Relaxed structures: R-3 ZnSnF6(01-12) on R-3m Ba3P2O8(0001)

2 cells of ZnSnF6(01-12) on 2 of Ba3P2O8(0001), with [01-1-1] along [1-210]; the film is strained by +1.7% and −3.4% in the plane and +0.3% along its normal. The learned potential PET-MAD placed the film on the substrate, for up to three pairs of terminations. DFT then relaxed up to 6 Å on each side of the interface, with the rest of the substrate held and the rest of the film rigid, and the same atoms of each slab alone.

The interface (18 Ba, 60 F, 48 O, 12 P, 10 Sn and 10 Zn atoms), relaxed in r2SCAN+rVV10:
158
Lattice="5.575 0 0 0 9.6562 0 0 0 53.76" pbc="T T F"
Ba 2.788 4.827 6.906
Ba 0.001 9.655 6.906
O 2.78 0.162 7.333
O 1.535 2.342 7.34
O 4.044 2.331 7.341
O 5.567 4.99 7.333
O 1.256 7.159 7.341
O 4.322 7.17 7.34
P 2.786 1.609 7.876
P 5.573 6.437 7.876
O 2.785 1.602 9.419
Ba 0.001 3.222 9.377
O 2.788 4.827 9.431
O 5.572 6.43 9.419
Ba 2.788 8.05 9.377
O 0.001 9.655 9.431
P 0 0 10.971
P 2.788 4.828 10.971
O 0 1.455 11.493
O 1.528 4.101 11.493
O 4.047 4.101 11.493
O 2.787 6.283 11.493
O 1.26 8.929 11.493
O 4.315 8.929 11.493
Ba 2.787 1.609 12.033
Ba 0 6.438 12.033
Ba 0 3.219 13.759
Ba 2.787 8.047 13.759
O 1.26 0.727 14.299
O 4.315 0.727 14.299
O 2.787 3.373 14.299
O 1.528 5.556 14.299
O 4.047 5.556 14.299
O 0 8.201 14.299
P 0 0 14.829
P 2.787 4.828 14.829
O 0 0 16.363
Ba 2.787 1.609 16.38
O 0 3.219 16.396
O 2.787 4.828 16.363
Ba 0 6.438 16.38
O 2.787 8.047 16.396
P 0 3.219 17.93
P 2.787 8.047 17.93
O 1.26 2.491 18.46
O 4.315 2.491 18.46
O 0 4.673 18.46
O 1.528 7.319 18.46
O 4.047 7.319 18.46
O 2.787 9.502 18.46
Ba 0 0 19
Ba 2.787 4.828 19
Ba 2.787 1.609 20.726
Ba 0 6.438 20.726
O 5.567 1.763 21.251
O 1.256 3.949 21.265
O 4.304 3.951 21.26
O 2.796 6.591 21.251
O 1.533 8.777 21.264
O 4.059 8.779 21.26
P 5.566 3.219 21.781
P 2.797 8.047 21.78
O 5.558 3.206 23.32
O 2.805 8.034 23.319
Ba 0.02 0.018 23.386
O 2.737 1.583 23.354
Ba 2.771 4.846 23.386
O 0.052 6.411 23.354
P 2.771 1.611 24.899
P 0.02 6.439 24.899
O 4.04 0.897 25.415
O 2.775 3.069 25.407
O 4.327 5.724 25.417
O 0.017 7.896 25.407
O 1.529 0.89 25.471
O 1.263 5.718 25.47
Ba 5.549 3.227 25.877
Ba 2.817 8.055 25.875
F 4.282 3.12 28.392
F 4.043 7.979 28.394
F 0.482 4.812 29.593
F 3.272 5.481 29.642
F 0.446 9.654 29.562
F 3.246 0.665 29.66
Sn 4.361 3.893 30.137
Sn 4.341 8.727 30.127
Zn 1.569 1.403 30.365
Zn 1.599 6.232 30.363
F 5.466 2.347 30.748
F 2.624 3.053 30.67
F 5.473 7.179 30.66
F 2.625 7.878 30.733
F 4.579 4.58 31.983
F 4.598 9.395 31.975
F 1.821 0.637 32.151
F 1.814 5.463 32.152
F 3.74 2.271 33.33
F 3.743 7.095 33.336
F 0.999 7.826 33.346
F 1.002 3.002 33.352
Sn 2.053 1.439 33.945
Zn 4.835 3.856 33.898
Sn 2.053 6.266 33.945
Zn 4.835 8.684 33.897
F 0.347 0.608 34.487
F 3.088 4.676 34.471
F 0.347 5.436 34.487
F 3.088 9.504 34.471
F 2.299 2.163 35.745
F 2.299 6.991 35.745
F 5.068 3.121 35.791
F 5.068 7.95 35.791
F 1.443 4.68 37.049
F 1.443 9.508 37.049
F 4.28 0.611 37.063
F 4.28 5.439 37.063
Zn 2.526 1.436 37.615
Sn 5.312 3.85 37.615
Zn 2.526 6.265 37.615
Sn 5.312 8.678 37.615
F 0.772 2.262 38.164
F 3.605 3.022 38.181
F 0.772 7.09 38.164
F 3.605 7.85 38.181
F 5.557 4.577 39.438
F 5.557 9.405 39.438
F 2.752 0.707 39.484
F 2.752 5.535 39.484
F 4.702 2.266 40.743
F 4.702 7.094 40.743
F 1.963 3.025 40.756
F 1.963 7.853 40.756
Sn 2.996 1.436 41.308
Zn 0.209 3.851 41.309
Sn 2.996 6.264 41.308
Zn 0.209 8.679 41.309
F 1.292 0.612 41.88
F 4.044 4.691 41.868
F 1.292 5.44 41.88
F 4.044 9.519 41.868
F 3.229 2.233 43.092
F 3.229 7.061 43.092
F 0.453 3.166 43.245
F 0.453 7.994 43.245
F 5.111 0.543 44.496
F 2.392 4.673 44.503
F 5.111 5.372 44.496
F 2.392 9.501 44.503
Zn 3.429 1.466 44.908
Zn 3.429 6.295 44.908
Sn 0.664 3.837 45.111
Sn 0.664 8.665 45.111
F 1.751 2.229 45.569
F 4.541 2.903 45.631
F 1.751 7.058 45.569
F 4.541 7.731 45.631
F 0.846 4.585 46.847
F 0.846 9.413 46.847

The strained slab of R-3 ZnSnF6(01-12) alone (60 F, 10 Sn and 10 Zn atoms), relaxed in r2SCAN+rVV10:
80
Lattice="5.575 0 0 0 9.6562 0 0 0 32" pbc="T T F"
F 4.209 3.121 6.777
F 4.209 7.949 6.778
F 0.505 4.816 7.998
F 0.505 9.644 7.998
F 3.301 0.652 8.068
F 3.302 5.481 8.068
Sn 4.389 3.874 8.506
Sn 4.389 8.701 8.506
Zn 1.624 1.406 8.752
Zn 1.624 6.234 8.751
F 5.516 2.35 9.128
F 2.668 3.039 9.117
F 5.516 7.177 9.126
F 2.668 7.867 9.117
F 4.604 4.552 10.367
F 4.604 9.381 10.367
F 1.829 0.637 10.555
F 1.829 5.466 10.555
F 3.757 2.257 11.748
F 3.757 7.086 11.748
F 1.019 3.002 11.765
F 1.019 7.83 11.765
Sn 2.062 1.433 12.34
Zn 4.844 3.859 12.273
Sn 2.063 6.262 12.34
Zn 4.844 8.687 12.273
F 0.356 0.605 12.883
F 3.098 4.673 12.867
F 0.356 5.434 12.883
F 3.098 9.502 12.867
F 2.308 2.16 14.141
F 2.308 6.988 14.141
F 5.078 3.119 14.187
F 5.078 7.947 14.187
F 1.452 4.677 15.446
F 1.452 9.505 15.446
F 4.289 0.608 15.459
F 4.289 5.436 15.459
Zn 2.535 1.434 16.011
Sn 5.321 3.847 16.011
Zn 2.535 6.262 16.011
Sn 5.321 8.675 16.011
F 0.781 2.259 16.561
F 3.615 3.02 16.577
F 0.781 7.088 16.561
F 3.615 7.848 16.577
F 5.566 4.574 17.835
F 5.566 9.402 17.835
F 2.761 0.705 17.881
F 2.761 5.533 17.881
F 4.711 2.263 19.139
F 4.711 7.091 19.139
F 1.972 3.022 19.152
F 1.972 7.85 19.152
Sn 3.005 1.433 19.704
Zn 0.218 3.848 19.705
Sn 3.005 6.261 19.704
Zn 0.218 8.676 19.705
F 1.301 0.609 20.276
F 4.053 4.688 20.265
F 1.301 5.437 20.276
F 4.053 9.517 20.265
F 3.238 2.23 21.488
F 3.238 7.058 21.488
F 0.463 3.163 21.641
F 0.463 7.991 21.641
F 5.12 0.541 22.892
F 2.401 4.67 22.9
F 5.12 5.369 22.892
F 2.401 9.498 22.9
Zn 3.438 1.464 23.305
Zn 3.438 6.292 23.305
Sn 0.673 3.834 23.507
Sn 0.673 8.662 23.507
F 1.76 2.227 23.965
F 4.55 2.9 24.028
F 1.76 7.055 23.965
F 4.55 7.728 24.028
F 0.855 4.582 25.243
F 0.855 9.41 25.243
